Relaxed point defects in Sb4Se3S3 (Pmc21)

Each is one defect in a periodic cell, named by the atoms that it adds and removes. Nearby atoms may have rearranged, and its site needn't be the most stable one. Unless it was free, the lattice is the bulk crystal's, which may come from another functional.

Sb in place of one S atom (S17Sb25Se18, charge -1), relaxed in r2SCAN+rVV10:
60
Lattice="0 11.4071 0 0 0 11.6107 11.7391 0 0" pbc="T T T"
Se 7.819 6.92 0.209
Se 0.025 6.974 0.23
Se 3.896 6.97 0.231
S 5.969 2.246 1.062
S 9.768 2.234 1.056
Sb 1.986 2.415 1.239
Sb 5.882 8.937 1.334
Sb 9.81 8.906 1.322
Sb 1.978 8.961 1.3
Se 3.948 10.786 2.066
Se 7.836 10.768 2.116
Se 11.708 10.762 2.063
S 9.783 5.146 3.055
S 5.886 5.151 3.064
S 1.961 5.162 3.166
Sb 0.031 3.406 3.727
Sb 3.898 3.423 3.738
Sb 7.836 3.415 3.687
S 0.028 7.902 4.039
S 7.856 7.917 4.012
S 3.93 7.894 4.051
Se 5.873 1.449 4.76
Se 9.776 1.449 4.754
Se 1.959 1.516 4.768
Sb 5.9 6.641 5.105
Sb 9.796 6.64 5.095
Sb 1.97 6.666 5.228
Sb 3.9 10.43 5.69
Sb 7.797 10.436 5.713
Sb 11.694 10.433 5.681
Se 7.823 4.378 6.096
Se 3.912 4.415 6.162
Se 11.734 4.403 6.153
S 5.824 9.214 6.831
S 9.751 9.213 6.822
S 1.912 9.251 6.809
Sb 5.857 2.402 7.188
Sb 9.775 2.413 7.183
Sb 1.938 2.458 7.214
Se 3.895 0.58 7.878
Se 7.818 0.566 7.904
Se 11.73 0.583 7.873
S 1.957 6.358 8.645
S 5.844 6.275 8.76
S 9.799 6.285 8.761
Sb 0.045 7.974 9.411
Sb 3.852 7.965 9.41
Sb 7.812 8.061 9.472
S 3.897 3.475 9.745
S 7.814 3.489 9.742
S 11.7 3.472 9.73
Se 5.908 9.906 10.538
Se 9.75 9.898 10.535
Se 1.963 9.966 10.516
Sb 5.871 4.799 10.793
Sb 9.767 4.794 10.788
Sb 1.936 4.668 10.891
Sb 4.071 1.019 11.51
Sb 11.646 0.985 11.511
Sb 7.857 0.975 11.585

Sb in place of one S atom (S17Sb25Se18, charge +1), loosely relaxed in r2SCAN+rVV10:
60
Lattice="0 11.4071 0 0 0 11.6107 11.7391 0 0" pbc="T T T"
Se 11.725 6.912 0.224
Se 3.904 6.987 0.219
Se 7.736 7.073 0.293
S 6.079 2.271 1.049
S 9.89 2.193 1.051
Sb 5.92 8.968 1.212
Sb 2.391 1.783 1.413
Sb 1.897 8.978 1.38
Sb 9.716 9.026 1.402
Se 7.813 10.812 2.051
Se 11.664 10.774 2.105
Se 3.593 10.944 2.176
S 1.965 5.086 3.036
S 5.861 5.112 3.053
S 9.77 5.079 3.054
Sb 7.82 3.368 3.691
Sb 11.709 3.365 3.727
Sb 3.917 3.423 3.776
S 0 7.867 3.966
S 3.932 7.913 3.955
S 7.848 7.888 3.964
Se 5.853 1.39 4.767
Se 9.769 1.442 4.76
Se 1.937 1.453 4.824
Sb 1.964 6.649 5.047
Sb 9.775 6.618 5.076
Sb 5.873 6.651 5.063
Sb 3.863 10.414 5.696
Sb 7.79 10.413 5.72
Sb 11.699 10.398 5.764
Se 7.794 4.36 6.088
Se 11.721 4.387 6.114
Se 3.897 4.411 6.186
S 1.897 9.15 6.829
S 5.825 9.176 6.808
S 9.733 9.15 6.836
Sb 5.833 2.391 7.171
Sb 9.728 2.414 7.182
Sb 1.905 2.453 7.223
Se 3.854 0.565 7.883
Se 7.81 0.553 7.895
Se 11.702 0.576 7.918
S 1.941 6.261 8.832
S 5.885 6.296 8.784
S 9.734 6.265 8.843
Sb 7.824 8.042 9.422
Sb 3.925 8.071 9.444
Sb 11.714 8.068 9.472
S 7.828 3.461 9.771
S 3.969 3.576 9.769
S 11.724 3.499 9.886
Se 5.867 9.928 10.433
Se 1.938 9.922 10.542
Se 9.78 9.891 10.542
Sb 9.778 4.749 10.859
Sb 5.938 4.893 10.856
Sb 1.864 4.995 10.925
Sb 4.345 1.442 11.035
Sb 0.026 0.877 11.477
Sb 7.963 1.13 11.484

Sb in place of one S atom (S17Sb25Se18, charge +3), relaxed in r2SCAN+rVV10:
60
Lattice="0 11.4071 0 0 0 11.6107 11.7391 0 0" pbc="T T T"
Se 7.713 7.122 0.24
S 10.342 2.368 0.278
Se -0.001 7.041 0.323
Se 4.028 7.143 0.344
S 5.922 2.239 0.946
S 2.072 2.212 1.067
Sb 2.058 8.825 1.41
Sb 9.817 9.035 1.412
Sb 5.841 9.257 1.465
Se 7.945 11.03 2.092
Se 3.872 10.898 2.151
Se 0.007 10.778 2.306
S 1.948 5.089 3.047
S 5.895 5.065 3.003
S 9.76 5.079 2.98
Sb 7.781 3.322 3.609
Sb 0 3.31 3.665
Sb 3.901 3.323 3.658
S 7.845 7.942 3.941
S 0.007 7.823 4.025
S 3.919 7.875 3.982
Se 5.848 1.392 4.729
Se 9.814 1.385 4.732
Se 1.921 1.455 4.804
Sb 9.69 6.49 5.047
Sb 5.887 6.655 4.999
Sb 2.054 6.453 5.135
Sb 11.693 9.934 5.469
Sb 7.809 10.342 5.674
Sb 3.849 10.402 5.736
Se 3.981 4.432 6.032
Se 7.788 4.351 6.01
Se 11.708 4.413 6.04
S 5.825 9.178 6.812
S 1.842 9.24 6.93
S 9.754 9.194 6.875
Sb 9.648 2.485 7.046
Sb 2.092 2.562 7.137
Sb 5.884 2.28 7.175
Se 3.883 0.576 7.904
Se 7.828 0.554 7.892
Se 0.069 1.054 8.482
S 5.844 6.314 8.841
S 9.681 6.476 8.763
S 1.961 6.222 8.915
Sb 3.874 7.874 9.438
Sb 7.709 8.142 9.415
Sb 0.068 8.09 9.543
Sb 11.351 3.296 9.806
S 3.885 3.461 9.756
S 7.696 3.652 9.804
Se 2.061 9.867 10.609
Se 9.855 10.061 10.6
Se 5.93 10.184 10.608
Sb 5.759 4.696 10.92
Sb 9.36 5.258 10.877
Sb 2.028 4.612 11.02
Sb 7.785 0.846 11.361
Sb 3.968 1.065 11.537
Sb 0.31 0.51 11.609

Sb in place of one S atom (S17Sb25Se18, atomic moments summing to 0.5 μB), relaxed in r2SCAN+rVV10:
60
Lattice="0 11.4071 0 0 0 11.6107 11.7391 0 0" pbc="T T T"
Se 0.023 6.975 0.24
Se 3.882 6.953 0.241
Se 7.826 6.957 0.238
S 9.764 2.222 1.028
S 5.964 2.241 1.053
Sb 1.971 2.355 1.253
Sb 5.888 8.947 1.342
Sb 9.774 8.95 1.33
Sb 1.954 9.002 1.324
Se 11.716 10.823 2.041
Se 3.944 10.801 2.069
Se 7.826 10.782 2.086
S 1.967 5.148 3.116
S 5.89 5.136 3.062
S 9.784 5.13 3.053
Sb 0.008 3.408 3.738
Sb 3.921 3.419 3.75
Sb 7.832 3.402 3.689
S 0.033 7.897 4.011
S 3.942 7.898 4.021
S 7.858 7.912 3.998
Se 5.867 1.44 4.759
Se 9.791 1.441 4.753
Se 1.962 1.483 4.765
Sb 1.976 6.649 5.149
Sb 5.894 6.644 5.096
Sb 9.799 6.643 5.086
Sb 3.896 10.413 5.724
Sb 7.807 10.43 5.717
Sb 11.717 10.411 5.713
Se 7.828 4.372 6.095
Se 11.733 4.402 6.149
Se 3.923 4.411 6.157
S 1.92 9.203 6.846
S 5.835 9.197 6.834
S 9.755 9.196 6.826
Sb 1.947 2.437 7.199
Sb 5.868 2.405 7.183
Sb 9.767 2.413 7.175
Se -0.001 0.582 7.881
Se 3.902 0.578 7.893
Se 7.821 0.562 7.905
S 1.951 6.301 8.759
S 5.861 6.267 8.783
S 9.78 6.28 8.785
Sb 3.914 8.018 9.459
Sb 7.815 8.02 9.451
Sb 11.732 8.023 9.455
S 11.71 3.511 9.736
S 3.891 3.482 9.783
S 7.809 3.479 9.757
Se 5.891 9.882 10.525
Se 9.751 9.894 10.517
Se 1.963 9.963 10.517
Sb 1.936 4.804 10.805
Sb 5.866 4.791 10.826
Sb 9.761 4.787 10.815
Sb 11.63 0.995 11.433
Sb 4.076 1 11.49
Sb 7.847 1.026 11.536

Sb in place of one S atom (S17Sb25Se18, charge +2, atomic moments summing to 0.6 μB), loosely relaxed in r2SCAN+rVV10:
60
Lattice="0 11.4071 0 0 0 11.6107 11.7391 0 0" pbc="T T T"
Se 0.035 7.122 0.31
Se 7.936 7.111 0.27
Se 3.987 7.118 0.37
S 9.903 2.28 0.807
S 5.964 2.338 1.041
S 2.132 2.145 1.069
Sb 2.018 8.964 1.382
Sb 9.848 9.008 1.401
Sb 5.918 9.064 1.448
Se 0.056 10.878 2.13
Se 7.85 10.925 2.095
Se 3.987 10.869 2.155
S 1.891 5.06 3.035
S 9.719 5.061 2.974
S 5.801 5.074 3.053
Sb 11.633 3.305 3.595
Sb 3.829 3.332 3.697
Sb 7.712 3.317 3.657
S 3.893 7.891 3.983
S 7.765 7.873 3.961
S 11.711 7.885 3.964
Se 1.893 1.362 4.689
Se 9.727 1.378 4.714
Se 5.811 1.413 4.761
Sb 9.733 6.568 4.996
Sb 1.905 6.602 5.064
Sb 5.832 6.6 5.063
Sb 3.821 10.341 5.73
Sb 11.657 10.328 5.738
Sb 7.739 10.395 5.738
Se 11.672 4.325 5.975
Se 3.816 4.328 6.117
Se 7.769 4.337 6.06
S 1.866 9.116 6.843
S 9.676 9.146 6.828
S 5.772 9.163 6.864
Sb 1.904 2.326 7.094
Sb 9.705 2.38 7.106
Sb 5.813 2.409 7.157
Se 11.681 0.549 7.893
Se 3.838 0.572 7.895
Se 7.772 0.571 7.903
S 1.577 6.089 8.731
S 9.75 6.415 8.789
S 5.936 6.391 8.88
Sb 0.425 3.997 9.371
Sb 7.825 8.055 9.43
Sb 0.012 8.026 9.467
Sb 4.092 8.149 9.609
S 4.035 3.582 9.826
S 7.84 3.628 9.781
Se 5.872 9.969 10.54
Se 2.025 10.053 10.61
Se 9.847 10.161 10.629
Sb 9.712 4.955 10.865
Sb 5.937 4.773 10.963
Sb 11.728 0.682 11.439
Sb 7.901 1.087 11.528
Sb 2.301 4.364 11.452
Sb 4.072 0.951 11.56
